Relaxed surfaces of In2Ge2O7 (C2/m)

Miller indices refer to the conventional cell with roughly a = 6.7 Å, b = 8.8 Å, c = 4.9 Å, beta = 102.5°. A slab's termination, or an adsorbate's site, needn't be the most stable one. Unless it was free, the lattice is the bulk crystal's, which may come from another functional.

A (110) slab (6 Ge, 6 In and 21 O atoms), relaxed in r2SCAN+rVV10 with the first 15 atoms held:
33
Lattice="4.93 0 0 0.7132 5.473 0 0 0 29.1168" pbc="T T F"
O 0.708 0.231 11.45
O 3.719 3.876 11.46
O 3.509 1.338 12.423
O 1.211 3.166 12.414
In 4.93 4.885 12.953
Ge 2.539 2.485 13.328
O 3.509 3.68 14.167
O 1.752 1.568 14.558
O 0.708 4.93 14.949
Ge 0.965 0.652 15.789
In 4.217 3.725 16.164
O 4.925 1.799 16.694
O 3.006 5.444 16.703
O 2.796 2.906 17.667
O 5.428 4.734 17.657
O 2.299 1.814 7.027
O 4.847 4.852 7.27
In 0.887 3.108 7.793
Ge 3.294 0.734 8.001
O 4.441 1.836 8.823
O 2.242 0.166 9.274
O 1.482 3.315 9.773
Ge 2.405 4.589 10.54
In 4.941 2.139 10.91
In 3.493 0.997 18.207
Ge 1.812 4.021 18.577
O 2.735 5.295 19.343
O 1.262 2.971 19.843
O 3.993 1.301 20.294
Ge 5.139 2.402 21.116
In 2.617 0.029 21.324
O 4.3 3.758 21.847
O 1.204 1.323 22.09
